Relaxed surfaces of Co2SiAl2 (P-4c2)

Miller indices refer to the conventional cell with roughly a = 5.5 Å, c = 8.9 Å. A slab's termination, or an adsorbate's site, needn't be the most stable one. Unless it was free, the lattice is the bulk crystal's, which may come from another functional.

A (102) slab (32 Al, 32 Co and 16 Si atoms), relaxed in r2SCAN with the first 32 atoms held:
80
Lattice="5.4561 0 0 0 13.7212 0 0 0 27.0932" pbc="T T F"
Co 0 0.704 11.398
Co 2.728 4.134 11.398
Co 0 7.564 11.398
Co 2.728 10.995 11.398
Al 1.916 6.237 11.554
Al 3.54 13.098 11.554
Co 0 4.627 12.045
Co 0 11.488 12.045
Co 2.728 1.471 12.405
Co 2.728 8.332 12.405
Si 0.946 2.716 12.479
Si 4.51 9.577 12.479
Al 4.307 6.453 13.101
Al 1.15 13.313 13.101
Al 3.54 3.727 13.468
Al 1.916 10.587 13.468
Si 4.51 1.212 13.625
Si 0.946 8.073 13.625
Al 1.15 5.162 14.085
Al 4.307 12.022 14.085
Co 0 3.225 14.706
Co 2.728 6.655 14.706
Co 0 10.086 14.706
Co 2.728 13.516 14.706
Al 1.916 1.898 14.862
Al 3.54 8.759 14.862
Co 0 0.288 15.353
Co 0 7.149 15.353
Co 2.728 3.993 15.713
Co 2.728 10.853 15.713
Si 4.51 5.238 15.786
Si 0.946 12.098 15.786
Si 1.374 3.407 7.346
Si 4.082 10.268 7.346
Al 1.129 0.148 7.648
Al 4.327 7.009 7.648
Co 2.788 1.68 8.132
Co 2.669 8.541 8.132
Al 3.753 3.773 8.187
Co 0.135 5.123 8.208
Al 1.703 10.633 8.187
Co 5.322 11.984 8.208
Co 0.071 2.165 8.68
Co 5.385 9.026 8.68
Si 4.462 0.249 9.045
Co 2.766 5.812 9.043
Si 0.994 7.109 9.045
Co 2.69 12.673 9.043
Al 1.164 3.947 9.858
Al 4.292 10.807 9.858
Al 1.913 1.205 10.147
Al 3.544 8.066 10.147
Si 4.544 5.579 10.288
Si 0.912 12.44 10.288
Al 4.312 2.63 10.721
Al 1.144 9.491 10.721
Al 4.213 2.09 16.461
Al 1.243 8.95 16.461
Al 1.962 6.136 16.762
Al 3.494 12.997 16.762
Si 0.918 3.711 16.91
Si 4.538 10.572 16.91
Al 1.199 0.777 17.343
Al 4.257 7.638 17.343
Co 0.113 5.734 18.005
Co 5.343 12.594 18.005
Al 3.726 4.425 18.211
Al 1.731 11.285 18.211
Co 2.669 2.379 18.256
Co 2.787 9.24 18.256
Co 5.444 2.762 18.625
Co 0.012 9.622 18.625
Co 2.769 6.48 18.948
Co 2.687 13.34 18.948
Si 4.392 0.882 18.963
Si 1.064 7.743 18.963
Al 1.509 4.401 19.453
Al 3.948 11.262 19.453
Al 1.335 1.276 19.939
Al 4.121 8.137 19.939

A (102) slab (32 Al, 32 Co and 16 Si atoms), relaxed in r2SCAN with the first 32 atoms held:
80
Lattice="5.4561 0 0 0 13.7212 0 0 0 27.2508" pbc="T T F"
Co 0 0.704 11.556
Co 2.728 4.134 11.556
Co 0 7.564 11.556
Co 2.728 10.995 11.556
Al 1.916 6.237 11.712
Al 3.54 13.098 11.712
Co 0 4.627 12.203
Co 0 11.488 12.203
Co 2.728 1.471 12.563
Si 0.946 2.716 12.636
Co 2.728 8.332 12.563
Si 4.51 9.577 12.636
Al 4.307 6.453 13.259
Al 1.15 13.313 13.259
Al 3.54 3.727 13.625
Al 1.916 10.587 13.625
Si 4.51 1.212 13.783
Si 0.946 8.073 13.783
Al 1.15 5.162 14.243
Al 4.307 12.022 14.243
Co 0 3.225 14.864
Co 2.728 6.655 14.864
Co 0 10.086 14.864
Co 2.728 13.516 14.864
Al 1.916 1.898 15.019
Al 3.54 8.759 15.019
Co 0 0.288 15.511
Co 0 7.149 15.511
Co 2.728 3.993 15.87
Si 4.51 5.238 15.944
Co 2.728 10.853 15.87
Si 0.946 12.098 15.944
Al 3.809 13.438 7.057
Si 1.36 3.369 7.474
Si 4.052 10.219 7.534
Al 1.08 0.136 7.668
Al 4.329 6.99 7.785
Co 2.798 1.58 8.177
Co 2.657 8.52 8.248
Co 5.26 11.989 8.291
Al 3.731 3.711 8.354
Co 0.114 5.091 8.359
Al 1.691 10.631 8.396
Co 0.08 2.157 8.829
Co 5.395 9.021 8.847
Co 2.764 5.786 9.182
Si 0.99 7.085 9.188
Co 2.733 12.674 9.216
Si 4.528 0.266 9.422
Al 1.163 3.95 10.011
Al 4.34 10.82 10.041
Al 1.918 1.215 10.262
Al 3.537 8.08 10.29
Si 4.538 5.575 10.443
Si 0.945 12.441 10.458
Al 4.33 2.653 10.902
Al 1.145 9.48 10.906
Al 4.218 2.094 16.608
Al 1.258 8.952 16.583
Al 2.023 6.153 16.936
Al 3.504 13.002 16.915
Si 0.917 3.722 17.047
Si 4.533 10.546 17.06
Al 1.206 0.778 17.491
Al 4.337 7.685 17.706
Co 0.129 5.708 18.109
Co 5.352 12.599 18.158
Al 1.744 11.304 18.322
Co 2.676 2.377 18.389
Al 3.737 4.421 18.355
Co 2.776 9.272 18.363
Co 0.086 9.662 18.732
Co 5.446 2.77 18.77
Si 1.1 7.744 19.018
Si 4.4 0.886 19.094
Co 2.772 6.44 19.098
Co 2.692 13.351 19.097
Al 1.516 4.395 19.575
Al 3.939 11.247 19.551
Al 1.342 1.29 20.081

A (001) slab (32 Al, 32 Co and 16 Si atoms), relaxed in r2SCAN with the first 34 atoms held:
80
Lattice="5.4561 0 0 0 10.9123 0 0 0 29.976" pbc="T T F"
Al 1.15 1.916 11.85
Al 4.307 3.54 11.85
Al 1.15 7.372 11.85
Al 4.307 8.996 11.85
Co 2.728 0 12.435
Co 2.728 5.456 12.435
Si 4.51 0.946 13.249
Co 2.728 2.728 13.249
Si 0.946 4.51 13.249
Si 4.51 6.402 13.249
Co 2.728 8.184 13.249
Si 0.946 9.967 13.249
Co 0 2.728 14.062
Co 0 8.184 14.062
Al 1.916 1.15 14.648
Al 3.54 4.307 14.648
Al 1.916 6.606 14.648
Al 3.54 9.763 14.648
Co 0 0 15.328
Co 0 5.456 15.328
Al 4.307 1.916 16.009
Al 1.15 3.54 16.009
Al 4.307 7.372 16.009
Al 1.15 8.996 16.009
Co 2.728 0 16.594
Co 2.728 5.456 16.594
Si 0.946 0.946 17.408
Co 2.728 2.728 17.408
Si 4.51 4.51 17.408
Si 0.946 6.402 17.408
Co 2.728 8.184 17.408
Si 4.51 9.967 17.408
Co 0 2.728 18.221
Co 0 8.184 18.221
Al 1.41 2.718 7.67
Al 4.065 2.748 7.674
Co 0.125 4.749 7.949
Al 4.22 6.692 7.87
Al 1.248 9.694 7.889
Co 2.782 0.647 8.03
Co 5.341 0.72 8.011
Co 2.694 4.824 8.005
Si 1.299 6.655 8.167
Si 4.169 9.729 8.236
Co 2.731 8.181 8.81
Si 1.334 0.922 9.625
Si 4.155 4.573 9.601
Co 0.004 8.182 9.602
Co 0.014 2.76 9.834
Co 2.733 2.753 9.859
Al 3.897 0.826 10.135
Al 1.574 4.7 10.091
Al 3.507 6.898 10.614
Al 1.967 9.472 10.607
Co 5.315 5.511 11.334
Co 0.155 10.841 11.323
Al 1.91 4.355 18.739
Al 3.545 6.555 18.737
Al 3.575 1.101 18.757
Al 1.879 9.812 18.755
Co 0 5.457 19.438
Co 5.454 10.911 19.561
Al 1.272 1.986 20.063
Al 4.178 8.924 20.06
Al 4.205 3.57 20.178
Al 1.255 7.343 20.177
Co 2.729 5.455 20.698
Co 2.728 0 20.799
Si 4.377 1.222 21.477
Si 0.974 4.468 21.454
Si 4.481 6.448 21.452
Si 1.08 9.688 21.477
Co 2.637 2.782 21.735
Co 2.819 8.13 21.739
Co 5.306 2.92 22.349
Co 0.153 7.99 22.353
Al 1.312 1.085 22.623
Al 4.145 9.826 22.621
Al 3.503 4.412 23.134
Al 1.959 6.499 23.137

A (113) slab (40 Al, 40 Co and 20 Si atoms), relaxed in r2SCAN with the first 35 atoms held:
100
Lattice="7.7161 0 0 3.8581 14.2533 0 0 0 24.8128" pbc="T T F"
Co 1.929 4.027 10.387
Co 3.858 1.722 10.485
Co 5.787 13.67 10.583
Co 7.716 11.628 11.048
Co 5.787 9.587 11.513
Co 7.716 7.282 11.611
Co 5.787 4.977 11.709
Al 9.884 8.119 11.847
Si 3.858 10.542 11.829
Al 9.406 12.885 11.868
Al 0.542 0.746 12.024
Al 3.316 5.512 12.045
Si 2.521 2.935 12.174
Si 5.196 2.935 12.174
Co 7.716 2.935 12.174
Al 3.316 0.358 12.303
Al 8.258 5.124 12.324
Al 5.548 7.239 12.48
Si 7.716 9.582 12.519
Al 6.026 12.005 12.501
Co 5.787 0.894 12.639
Co 3.858 12.842 12.737
Co 9.645 10.537 12.834
Co 3.858 8.495 13.3
Co 1.929 6.454 13.765
Co 3.858 4.149 13.863
Co 1.929 1.844 13.96
Al 6.026 4.986 14.099
Si 7.716 7.409 14.08
Al 5.548 9.752 14.119
Al 7.174 2.379 14.296
Al 8.258 11.867 14.276
Si 5.196 14.056 14.425
Co 7.716 14.056 14.425
Si 10.237 14.056 14.425
Co 1.906 1.58 7.27
Co 5.786 11.254 7.325
Co 7.732 13.768 7.343
Al 5.951 0.391 7.49
Si 7.822 2.662 7.64
Al 8.268 6.994 7.563
Al 3.484 7.165 7.604
Co 7.609 9.215 7.642
Si 9.877 9.463 7.59
Al 3.509 12.064 7.582
Al 5.226 4.866 7.737
Si 5.305 9.22 7.733
Al 8.121 11.482 7.796
Si 3.919 1.764 7.934
Al 2.241 4.151 7.904
Al 5.584 13.528 7.87
Co 5.823 7.135 8.119
Co 7.631 4.901 8.339
Co 5.846 2.636 8.446
Co 7.727 0.406 8.802
Co 9.635 12.706 9.215
Co 3.793 10.391 9.267
Co 9.674 8.139 9.402
Al 1.697 1.744 9.635
Al 5.952 11.303 9.62
Si 7.726 13.743 9.572
Co 3.746 5.977 9.654
Al 7.211 8.694 9.787
Al 4.39 3.841 9.944
Si 6.385 6.105 9.943
Si 9.03 6.077 9.875
Al 7.17 3.574 10.125
Al 4.379 8.204 10.07
Al 9.417 10.391 10.232
Al 6.069 0.937 10.274
Si 3.829 12.732 10.277
Al 4.396 2.005 14.493
Al 3.355 11.456 14.565
Al 1.7 4.116 14.721
Si 3.87 6.509 14.748
Al 9.831 8.817 14.749
Co 5.832 11.996 14.908
Co 5.811 7.452 15.126
Co 7.663 9.707 15.069
Co 7.733 5.441 15.544
Co 7.668 0.963 15.994
Co 5.826 3.284 15.989
Si 3.908 4.402 16.18
Co 9.749 12.977 16.24
Al 2.298 1.542 16.5
Al 4.333 8.734 16.535
Al 9.45 6.527 16.562
Si 9.194 10.893 16.637
Al 7.377 13.049 16.639
Si 7.858 3.191 16.716
Si 6.072 10.729 16.745
Co 3.795 10.961 16.71
Al 5.297 0.977 16.834
Al 7.408 8.069 16.783
Al 4.521 13.162 16.796
Al 6.005 5.554 16.941
Co 3.935 6.503 16.999
Co 9.705 8.846 17.034
Co 1.977 4.213 17.135
Co 3.948 2.769 17.613

A (103) slab (40 Al, 40 Co and 20 Si atoms), relaxed in r2SCAN with the first 40 atoms held:
100
Lattice="5.4561 0 0 0 18.3608 0 0 0 26.0229" pbc="T T F"
Al 1.15 17.398 10.718
Si 0.946 1.983 10.79
Co 2.728 9.206 10.872
Al 1.916 14.048 10.893
Co 0 15.381 10.979
Al 1.916 4.485 11.088
Co 0 12.375 11.087
Al 1.15 7.233 11.218
Si 0.946 10.418 11.169
Co 2.728 0.394 11.597
Al 4.307 5.785 11.954
Si 4.51 8.732 12.026
Al 3.54 2.435 12.129
Co 2.728 15.955 12.108
Co 0 3.769 12.215
Co 0 0.763 12.323
Al 3.54 11.233 12.324
Si 4.51 17.166 12.405
Al 4.307 13.981 12.454
Co 2.728 7.143 12.833
Al 1.15 12.534 13.19
Co 2.728 4.342 13.344
Si 0.946 15.48 13.262
Al 1.916 9.184 13.365
Co 0 10.517 13.451
Si 0.946 5.554 13.641
Co 0 7.511 13.559
Al 1.916 17.982 13.56
Al 1.15 2.368 13.69
Co 2.728 13.891 14.069
Al 4.307 0.921 14.426
Si 4.51 3.868 14.498
Co 2.728 11.09 14.58
Al 3.54 15.932 14.601
Co 0 17.265 14.687
Al 3.54 6.369 14.796
Co 0 14.26 14.794
Al 4.307 9.117 14.926
Si 4.51 12.302 14.877
Co 2.728 2.279 15.305
Al 4.221 15.534 7.218
Co 2.936 7.435 7.337
Al 4.61 5.857 7.428
Si 4.018 0.343 7.467
Co 5.43 10.688 7.46
Al 3.408 11.984 7.528
Co 5.262 13.493 7.479
Al 3.809 3.359 7.556
Si 4.669 8.674 7.583
Co 2.58 16.915 7.94
Al 1.026 3.889 8.247
Al 1.961 9.492 8.371
Co 2.684 14.084 8.395
Al 1.693 0.593 8.457
Si 1.207 6.911 8.483
Si 0.888 15.315 8.549
Co 5.278 1.906 8.625
Co 5.361 17.322 8.596
Al 1.08 12.204 8.815
Co 2.85 5.123 8.953
Co 2.715 2.465 9.586
Al 4.403 10.624 9.572
Si 4.466 13.654 9.588
Al 3.602 7.282 9.667
Co 0.044 5.649 9.841
Co 0.105 8.646 9.799
Al 3.513 16.144 9.853
Si 4.522 3.672 10.028
Al 4.321 0.474 10.086
Co 2.74 11.973 10.314
Al 1.889 4.361 15.624
Al 1.109 7.578 15.651
Si 0.934 10.544 15.683
Si 1.09 0.764 15.828
Co 2.851 17.935 15.756
Co 5.351 5.522 15.956
Al 1.862 12.999 15.989
Co 5.425 2.677 16.083
Al 1.134 15.839 16.324
Co 2.681 8.911 16.693
Al 4.069 14.22 16.998
Co 4.96 0.098 17.127
Co 2.583 6.143 17.052
Al 3.581 10.99 17.058
Co 0.016 12.205 17.086
Co 5.373 9.302 17.159
Si 4.387 7.332 17.255
Al 3.216 1.594 17.548
Al 4.078 4.166 17.488
Si 3.551 16.838 17.478
Co 1.807 3.615 17.756
Co 2.527 12.769 18.211
Al 0.529 1.803 18.321
Si 0.815 5.494 18.329
Al 1.351 7.881 18.367
Al 1.404 10.663 18.36
Co 2.324 15.349 18.36
Co 5.24 15.835 18.365
Al 1.344 17.598 18.401
Si 0.664 13.856 18.477
